Relaxed structures: R-3m LiCoO2(10-14) on F-43m ZnTe(110)

5 cells of LiCoO2(10-14) on 3 of ZnTe(110), with [3-2-1-1] along [001]; the film is strained by +2.9% and −3.4% in the plane and +0.6% along its normal. The learned potential PET-MAD placed the film on the substrate, for up to three pairs of terminations. DFT then relaxed up to 6 Å on each side of the interface, with the rest of the substrate held and the rest of the film rigid, and the same atoms of each slab alone.

The interface (45 Co, 45 Li, 90 O, 27 Te and 27 Zn atoms), relaxed in r2SCAN+rVV10:
234
Lattice="0 6.0853 0 -12.909 0 0 0 0 50.4" pbc="T T F"
Te -10.761 4.4 7.067
Te -6.458 4.4 7.067
Te -2.155 4.4 7.067
Zn -8.611 5.62 7.795
Zn -4.308 5.62 7.795
Zn -0.005 5.62 7.795
Zn -10.759 3.059 9.328
Zn -6.456 3.059 9.328
Zn -2.153 3.059 9.328
Te -8.609 1.528 9.433
Te -4.306 1.528 9.433
Te -0.003 1.528 9.433
Te -10.757 4.547 11.536
Te -6.454 4.547 11.536
Te -2.151 4.547 11.536
Zn -8.605 6.075 11.58
Zn -4.302 6.075 11.58
Zn 0.001 6.075 11.58
Te -8.606 1.521 13.702
Te -4.303 1.521 13.702
Te 0 1.521 13.702
Zn -10.758 3.043 13.702
Zn -6.455 3.043 13.702
Zn -2.151 3.043 13.702
Zn -8.606 0 15.854
Zn -4.303 0 15.854
Zn 0 0 15.854
Te -10.758 4.564 15.854
Te -6.455 4.564 15.854
Te -2.151 4.564 15.854
Te -8.606 1.521 18.005
Te -4.303 1.521 18.005
Te 0 1.521 18.005
Zn -10.758 3.043 18.005
Zn -6.455 3.043 18.005
Zn -2.151 3.043 18.005
Te -10.768 4.59 20.113
Zn -8.586 6.077 20.135
Zn -0.028 6.073 20.131
Zn -4.313 0.034 20.215
Te -6.43 4.554 20.162
Te -2.184 4.554 20.152
Te -8.581 1.655 22.188
Te -0.054 1.551 22.253
Zn -6.312 3.044 22.33
Zn -2.296 3.003 22.273
Zn -10.795 3.071 22.254
Te -4.311 1.369 22.522
Zn -8.642 5.783 23.803
Zn -0.042 5.681 23.928
Te -10.745 4.486 24.432
Te -2.133 4.281 24.531
Te -6.531 4.528 24.502
Zn -4.267 5.876 24.83
O -4.221 0.022 26.814
O -6.816 1.185 27.099
Li -7.412 3.069 27.076
Co -6.086 5.527 27.14
Li -4.851 1.883 27.207
O -9.363 2.424 27.184
Co -3.386 4.36 27.188
Co -8.619 0.725 27.283
Li -2.063 0.693 27.262
O -0.128 1.403 27.325
Co -11.182 1.963 27.305
Co -0.845 3.192 27.306
O -11.945 3.664 27.262
O -5.263 3.79 27.296
Li -9.942 4.308 27.253
O -1.573 4.918 27.344
Li -12.489 5.529 27.314
O -10.47 0.178 27.354
O -2.692 2.622 27.361
O -7.907 5.017 27.357
O -6.051 5.531 29.04
O -8.665 0.641 29.124
Li -6.623 1.351 29.147
O -11.255 1.855 29.141
O -3.523 4.33 29.073
Li -4.063 0.126 29.243
Co -0.185 1.337 29.246
Li -9.165 2.58 29.2
Co -2.765 2.573 29.24
O -0.916 3.075 29.152
Li -11.786 3.789 29.241
Co -5.337 3.777 29.19
Co -7.916 4.99 29.232
Co -10.507 0.121 29.251
O -2.043 0.826 29.348
O -4.606 2.02 29.318
O -7.184 3.241 29.327
Li -1.473 5.01 29.26
O -9.76 4.459 29.351
O -12.35 5.678 29.357
O -5.392 3.722 31.132
O -10.554 0.065 31.169
Co -2.086 0.75 31.247
O -0.234 1.284 31.16
Co -4.667 1.963 31.234
O -2.822 2.508 31.162
Co -7.237 3.177 31.233
Co -9.818 4.396 31.247
O -7.963 4.935 31.158
Co -12.406 5.614 31.25
O -3.932 0.206 31.329
Li -8.522 0.74 31.273
O -6.51 1.419 31.326
Li -11.104 1.958 31.276
O -9.087 2.638 31.33
Li -0.794 3.176 31.274
O -11.669 3.857 31.333
Li -3.393 4.388 31.275
O -1.349 5.077 31.332
Li -5.966 5.604 31.262
Li -10.44 0.144 33.24
Co -3.986 0.143 33.24
O -2.134 0.682 33.152
Co -6.568 1.36 33.24
Li -0.113 1.361 33.24
O -4.716 1.899 33.152
Co -9.15 2.578 33.24
Li -2.695 2.578 33.24
O -7.298 3.116 33.152
Co -11.731 3.794 33.24
Li -5.277 3.795 33.24
O -9.88 4.334 33.152
Li -7.859 5.012 33.24
Co -1.404 5.012 33.24
O -12.461 5.551 33.152
O -8.419 0.822 33.329
O -11.001 2.039 33.329
O -0.674 3.256 33.329
O -3.256 4.473 33.329
O -5.837 5.69 33.329
O -4.063 0.089 35.153
Co -8.496 0.767 35.241
Li -2.042 0.768 35.24
O -6.644 1.306 35.153
Co -11.078 1.984 35.241
Li -4.623 1.985 35.24
O -9.226 2.523 35.153
Li -7.205 3.202 35.24
Co -0.751 3.201 35.241
O -11.808 3.74 35.153
Li -9.787 4.419 35.24
Co -3.333 4.418 35.241
O -1.481 4.957 35.153
Li -12.369 5.636 35.24
Co -5.915 5.635 35.241
O -10.348 0.229 35.33
O -0.02 1.446 35.33
O -2.602 2.663 35.33
O -5.184 3.88 35.33
O -7.766 5.097 35.33
Co -10.425 0.173 37.242
Li -3.97 0.174 37.241
O -8.573 0.712 37.153
Li -6.552 1.391 37.241
Co -0.098 1.39 37.242
O -11.155 1.929 37.153
Li -9.134 2.608 37.241
Co -2.679 2.607 37.242
O -0.827 3.146 37.153
Li -11.715 3.825 37.241
Co -5.261 3.825 37.242
O -3.409 4.364 37.153
Co -7.843 5.042 37.242
Li -1.388 5.042 37.241
O -5.991 5.581 37.153
O -1.949 0.852 37.33
O -4.531 2.069 37.33
O -7.112 3.286 37.33
O -9.694 4.503 37.33
O -12.276 5.72 37.33
O -10.501 0.119 39.154
Li -8.48 0.798 39.241
Co -2.026 0.797 39.242
O -0.174 1.336 39.154
Li -11.062 2.015 39.241
Co -4.608 2.014 39.242
O -2.756 2.553 39.154
Co -7.189 3.231 39.242
Li -0.735 3.232 39.241
O -5.338 3.77 39.154
Co -9.771 4.448 39.242
Li -3.317 4.449 39.241
O -7.919 4.987 39.154
Co -12.353 5.665 39.242
Li -5.898 5.666 39.241
O -3.877 0.259 39.331
O -6.459 1.476 39.331
O -9.041 2.693 39.331
O -11.623 3.91 39.331
O -1.295 5.127 39.331
O -2.08 0.736 41.147
O -4.662 1.953 41.147
O -7.244 3.17 41.147
O -9.826 4.387 41.147
O -12.408 5.604 41.147
Li -10.409 0.171 41.297
Co -3.925 0.209 41.255
Co -6.507 1.426 41.255
Li -0.082 1.389 41.297
Co -9.088 2.643 41.255
Li -2.664 2.606 41.297
Li -5.246 3.823 41.297
Co -11.67 3.86 41.255
Li -7.828 5.04 41.297
Co -1.343 5.077 41.255
O -8.346 0.9 41.376
O -10.928 2.117 41.376
O -0.601 3.334 41.376
O -3.183 4.551 41.376
O -5.764 5.769 41.376
O -3.981 0.149 43.172
Co -8.42 0.802 43.201
O -6.563 1.366 43.172
Co -11.002 2.019 43.201
O -9.145 2.583 43.172
Co -0.675 3.236 43.201
O -11.726 3.8 43.172
Co -3.257 4.454 43.201
O -1.399 5.017 43.172
Co -5.839 5.671 43.201
O -10.241 0.315 43.319
Li -1.941 0.872 43.321
O -12.823 1.532 43.319
Li -4.523 2.089 43.321
O -2.496 2.749 43.319
Li -7.104 3.306 43.321
O -5.077 3.966 43.319
Li -9.686 4.523 43.321
O -7.659 5.183 43.319
Li -12.268 5.74 43.321

The strained slab of R-3m LiCoO2(10-14) alone (45 Co, 45 Li and 90 O atoms), relaxed in r2SCAN+rVV10:
180
Lattice="0 6.0853 0 -12.909 0 0 0 0 30.24" pbc="T T F"
O -4.191 0.023 7.056
Li -2.178 0.685 7.083
O -6.773 1.24 7.056
Li -4.76 1.902 7.084
O -9.354 2.457 7.056
Li -7.342 3.119 7.084
O -11.936 3.674 7.056
Li -9.924 4.336 7.084
O -1.609 4.891 7.056
Li -12.504 5.553 7.084
O -10.446 0.194 7.207
Co -8.59 0.758 7.172
O -0.119 1.411 7.207
Co -11.172 1.975 7.172
O -2.7 2.628 7.207
Co -0.845 3.192 7.172
O -5.282 3.845 7.207
Co -3.426 4.409 7.172
O -7.864 5.063 7.207
Co -6.009 5.626 7.172
O -8.666 0.653 9.006
O -11.248 1.87 9.006
O -0.921 3.087 9.006
O -3.503 4.304 9.006
O -6.085 5.521 9.006
Co -10.508 0.128 9.114
Li -4.027 0.155 9.071
Co -0.18 1.345 9.114
Li -6.608 1.372 9.072
Li -9.191 2.589 9.072
Co -2.762 2.562 9.114
Li -11.772 3.806 9.072
Co -5.344 3.779 9.114
Co -7.926 4.996 9.114
Li -1.444 5.023 9.071
O -2.027 0.814 9.22
O -4.609 2.031 9.22
O -7.191 3.248 9.22
O -9.773 4.465 9.22
O -12.354 5.682 9.22
O -10.557 0.072 11.034
O -0.23 1.289 11.034
O -2.812 2.506 11.034
O -5.394 3.723 11.034
O -7.976 4.941 11.034
Li -8.534 0.747 11.147
Co -2.079 0.75 11.122
Li -11.116 1.964 11.147
Co -4.661 1.967 11.122
Co -7.243 3.184 11.122
Li -0.789 3.182 11.147
Co -9.825 4.401 11.122
Li -3.37 4.399 11.147
Co -12.406 5.618 11.122
Li -5.951 5.616 11.147
O -3.927 0.211 11.212
O -6.509 1.428 11.211
O -9.091 2.645 11.211
O -11.673 3.862 11.211
O -1.345 5.079 11.212
O -2.132 0.69 13.033
O -4.714 1.907 13.033
O -7.296 3.125 13.033
O -9.877 4.342 13.033
O -12.459 5.559 13.033
Li -10.438 0.152 13.121
Co -3.984 0.151 13.122
Co -6.566 1.369 13.122
Li -0.111 1.369 13.121
Co -9.148 2.586 13.122
Li -2.693 2.586 13.121
Co -11.729 3.803 13.122
Li -5.275 3.803 13.121
Li -7.856 5.021 13.121
Co -1.402 5.02 13.122
O -8.417 0.83 13.21
O -10.999 2.047 13.21
O -0.672 3.264 13.21
O -3.253 4.481 13.21
O -5.835 5.698 13.21
O -4.06 0.097 15.034
O -6.642 1.314 15.034
O -9.224 2.531 15.034
O -11.806 3.748 15.034
O -1.479 4.965 15.034
Co -8.494 0.775 15.122
Li -2.039 0.776 15.121
Co -11.076 1.992 15.122
Li -4.621 1.993 15.121
Li -7.203 3.21 15.121
Co -0.749 3.209 15.122
Li -9.785 4.427 15.121
Co -3.331 4.426 15.122
Li -12.367 5.644 15.121
Co -5.912 5.643 15.122
O -10.345 0.237 15.211
O -0.018 1.454 15.211
O -2.6 2.671 15.211
O -5.182 3.888 15.211
O -7.764 5.105 15.211
O -8.57 0.72 17.034
O -11.152 1.938 17.034
O -0.825 3.155 17.034
O -3.407 4.372 17.034
O -5.989 5.589 17.034
Co -10.422 0.181 17.123
Li -3.968 0.182 17.122
Li -6.55 1.399 17.122
Co -0.095 1.399 17.123
Li -9.131 2.616 17.122
Co -2.677 2.616 17.123
Li -11.713 3.834 17.122
Co -5.259 3.833 17.123
Co -7.841 5.05 17.123
Li -1.386 5.051 17.122
O -1.947 0.86 17.211
O -4.528 2.077 17.211
O -7.11 3.294 17.211
O -9.692 4.511 17.211
O -12.274 5.729 17.211
O -10.499 0.127 19.035
O -0.172 1.344 19.035
O -2.753 2.561 19.035
O -5.335 3.778 19.035
O -7.917 4.995 19.035
Li -8.478 0.806 19.123
Co -2.024 0.805 19.123
Li -11.06 2.023 19.123
Co -4.605 2.022 19.123
Co -7.187 3.239 19.123
Li -0.733 3.24 19.123
Co -9.769 4.456 19.123
Li -3.314 4.457 19.123
Co -12.351 5.673 19.123
Li -5.896 5.674 19.123
O -3.875 0.267 19.212
O -6.457 1.484 19.212
O -9.039 2.701 19.212
O -11.62 3.918 19.212
O -1.293 5.135 19.212
O -2.078 0.744 21.028
O -4.66 1.961 21.028
O -7.242 3.178 21.028
O -9.824 4.395 21.028
O -12.406 5.612 21.028
Co -3.923 0.217 21.136
Co -6.505 1.434 21.136
Co -9.086 2.651 21.136
Co -11.668 3.868 21.136
Co -1.341 5.085 21.136
Li -10.407 0.179 21.178
Li -0.08 1.397 21.178
Li -2.662 2.614 21.178
Li -5.244 3.831 21.178
Li -7.825 5.048 21.178
O -8.344 0.908 21.257
O -10.926 2.125 21.257
O -0.599 3.342 21.257
O -3.18 4.559 21.257
O -5.762 5.777 21.257
O -3.979 0.157 23.054
Co -8.418 0.81 23.082
O -6.561 1.374 23.054
Co -11 2.027 23.082
O -9.143 2.591 23.054
Co -0.673 3.245 23.082
O -11.724 3.808 23.054
Co -3.255 4.462 23.082
O -1.397 5.025 23.054
Co -5.836 5.679 23.082
O -10.239 0.323 23.2
Li -1.939 0.88 23.203
O -12.82 1.54 23.2
Li -4.52 2.097 23.203
O -2.493 2.757 23.2
Li -7.102 3.314 23.203
O -5.075 3.974 23.2
Li -9.684 4.531 23.203
O -7.657 5.191 23.2
Li -12.266 5.749 23.203
